Relaxed structures from a DFT study of CH2NC adsorbed on Al/Ir-terminated IrAl(110)

They can include metastable forms and reference structures, such as a clean host or a free molecule. Learned potentials proposed many of the starting structures, and made any amorphous part.

A slab (Al32C2H2Ir32N), relaxed in rev-vdW-DF2 with the first 32 atoms held:
69
Lattice="10.4141 0 0 -3.4714 9.8185 0 0 0 22.5" pbc="T T F"
Ir 0.868 1.227 6
Al 3.471 1.227 6
Ir 6.075 1.227 6
Al 8.678 1.227 6
Al 0 3.682 6
Ir 2.603 3.682 6
Al 5.207 3.682 6
Ir 7.81 3.682 6
Ir -0.868 6.136 6
Al 1.736 6.136 6
Ir 4.339 6.136 6
Al 6.943 6.136 6
Al -1.736 8.591 6
Ir 0.868 8.591 6
Al 3.471 8.591 6
Ir 6.075 8.591 6
Al 0 0 8.126
Ir 2.603 0 8.126
Al 5.207 0 8.126
Ir 7.81 0 8.126
Ir -0.868 2.455 8.126
Al 1.736 2.455 8.126
Ir 4.339 2.455 8.126
Al 6.943 2.455 8.126
Al -1.736 4.909 8.126
Ir 0.868 4.909 8.126
Al 3.471 4.909 8.126
Ir 6.075 4.909 8.126
Ir -2.603 7.364 8.126
Al 0 7.364 8.126
Ir 2.603 7.364 8.126
Al 5.207 7.364 8.126
Ir 0.914 1.194 10.215
Ir 6.083 1.241 10.182
Ir 2.606 3.68 10.206
Ir 7.812 3.681 10.189
Ir -0.878 6.125 10.182
Ir 4.284 6.175 10.238
Ir 0.877 8.585 10.222
Ir 6.078 8.589 10.206
Al 3.474 1.231 10.31
Al 8.7 1.234 10.262
Al 0.001 3.66 10.262
Al 5.207 3.705 10.264
Al 1.725 6.122 10.29
Al 6.921 6.129 10.263
Al -1.738 8.588 10.31
Al 3.481 8.606 10.29
Ir 7.849 0.042 12.274
Al 5.257 0.105 12.346
Ir -0.857 2.447 12.275
Ir 4.376 2.508 12.283
Ir 0.841 4.859 12.274
Ir 6.074 4.91 12.277
Al -0.083 7.282 12.347
Ir 7.772 7.311 12.283
Ir 2.623 7.351 12.427
Ir -0.854 9.81 12.42
Al 0.028 -0.001 12.522
Al 1.746 2.429 12.522
Al 3.475 4.906 12.536
Al 5.212 7.362 12.536
Al 6.977 2.494 12.562
Al 8.653 4.864 12.563
C 1.714 7.993 13.996
C -0.285 9.409 14.5
N 0.897 8.569 14.668
H 3.384 0.542 15.011
H -1.117 8.91 15.013

A slab (Al32C2H2Ir32N), relaxed in rev-vdW-DF2 with the first 32 atoms held:
69
Lattice="10.4141 0 0 -3.4714 9.8185 0 0 0 22.5" pbc="T T F"
Ir 0.868 1.227 6
Al 3.471 1.227 6
Ir 6.075 1.227 6
Al 8.678 1.227 6
Al 0 3.682 6
Ir 2.603 3.682 6
Al 5.207 3.682 6
Ir 7.81 3.682 6
Ir -0.868 6.136 6
Al 1.736 6.136 6
Ir 4.339 6.136 6
Al 6.943 6.136 6
Al -1.736 8.591 6
Ir 0.868 8.591 6
Al 3.471 8.591 6
Ir 6.075 8.591 6
Al 0 0 8.126
Ir 2.603 0 8.126
Al 5.207 0 8.126
Ir 7.81 0 8.126
Ir -0.868 2.455 8.126
Al 1.736 2.455 8.126
Ir 4.339 2.455 8.126
Al 6.943 2.455 8.126
Al -1.736 4.909 8.126
Ir 0.868 4.909 8.126
Al 3.471 4.909 8.126
Ir 6.075 4.909 8.126
Ir -2.603 7.364 8.126
Al 0 7.364 8.126
Ir 2.603 7.364 8.126
Al 5.207 7.364 8.126
Ir 0.897 1.2 10.209
Ir 6.033 1.262 10.227
Ir 2.649 3.655 10.226
Ir 7.812 3.683 10.197
Ir -0.87 6.136 10.196
Ir 4.339 6.139 10.197
Ir 0.831 8.611 10.21
Ir 6.074 8.589 10.196
Al 3.465 1.219 10.322
Al 8.674 1.226 10.262
Al 0.006 3.678 10.273
Al 5.227 3.711 10.271
Al 1.735 6.133 10.262
Al 6.942 6.136 10.262
Al -1.749 8.573 10.302
Al 3.464 8.596 10.273
Ir 7.811 0.013 12.27
Ir 9.536 2.439 12.269
Ir 0.879 4.915 12.27
Ir 6.092 4.934 12.281
Ir 2.592 7.349 12.269
Ir 7.778 7.319 12.287
Al 1.674 2.471 12.443
Ir -0.89 9.788 12.441
Al 1.77 9.767 12.447
Ir 4.337 2.45 12.473
Al 6.967 2.47 12.508
Al -1.716 4.892 12.541
Al 3.478 4.938 12.507
Al -0.011 7.338 12.484
Al 5.184 7.377 12.541
Al 6.921 9.8 12.482
C 3.93 1.9 14.237
C 2.6 0.036 14.634
H 1.597 0.157 15.066
N 3.416 1.188 15.066
H -0.437 8.95 15.079

A slab (Al32C2H2Ir32N), relaxed in rev-vdW-DF2 with the first 32 atoms held:
69
Lattice="10.4141 0 0 -3.4714 9.8185 0 0 0 22.5" pbc="T T F"
Ir 0.868 1.227 6
Al 3.471 1.227 6
Ir 6.075 1.227 6
Al 8.678 1.227 6
Al 0 3.682 6
Ir 2.603 3.682 6
Al 5.207 3.682 6
Ir 7.81 3.682 6
Ir -0.868 6.136 6
Al 1.736 6.136 6
Ir 4.339 6.136 6
Al 6.943 6.136 6
Al -1.736 8.591 6
Ir 0.868 8.591 6
Al 3.471 8.591 6
Ir 6.075 8.591 6
Al 0 0 8.126
Ir 2.603 0 8.126
Al 5.207 0 8.126
Ir 7.81 0 8.126
Ir -0.868 2.455 8.126
Al 1.736 2.455 8.126
Ir 4.339 2.455 8.126
Al 6.943 2.455 8.126
Al -1.736 4.909 8.126
Ir 0.868 4.909 8.126
Al 3.471 4.909 8.126
Ir 6.075 4.909 8.126
Ir -2.603 7.364 8.126
Al 0 7.364 8.126
Ir 2.603 7.364 8.126
Al 5.207 7.364 8.126
Ir 0.893 1.222 10.2
Ir 6.075 1.23 10.194
Al -0.004 3.652 10.221
Ir 2.628 3.675 10.188
Ir 7.803 3.693 10.199
Ir -0.882 6.125 10.196
Ir 4.328 6.165 10.234
Ir 0.854 8.578 10.234
Ir 6.088 8.573 10.226
Al 3.486 1.238 10.27
Al 8.683 1.232 10.272
Al 5.215 3.702 10.269
Al 1.774 6.116 10.291
Al 6.951 6.154 10.316
Al -1.745 8.597 10.277
Al 3.469 8.59 10.286
Ir 0.873 4.729 12.237
Ir 2.543 0.026 12.34
Ir 7.796 0.023 12.274
Ir -0.858 2.485 12.269
Ir 4.36 2.482 12.282
Ir 6.082 4.927 12.298
Al 0.133 7.048 12.305
Al 5.187 0.041 12.437
Ir 2.634 7.395 12.379
Ir -2.503 7.509 12.422
Al 10.342 0.079 12.492
Al 6.971 2.475 12.527
Al 3.461 4.918 12.513
Al 8.647 4.916 12.547
Al 5.254 7.384 12.55
Al 1.758 2.4 12.619
C -0.906 8.298 13.631
N 0.063 7.637 14.201
C 1.46 8.044 14.268
H 1.538 9.105 14.6
H 2.002 7.422 14.988
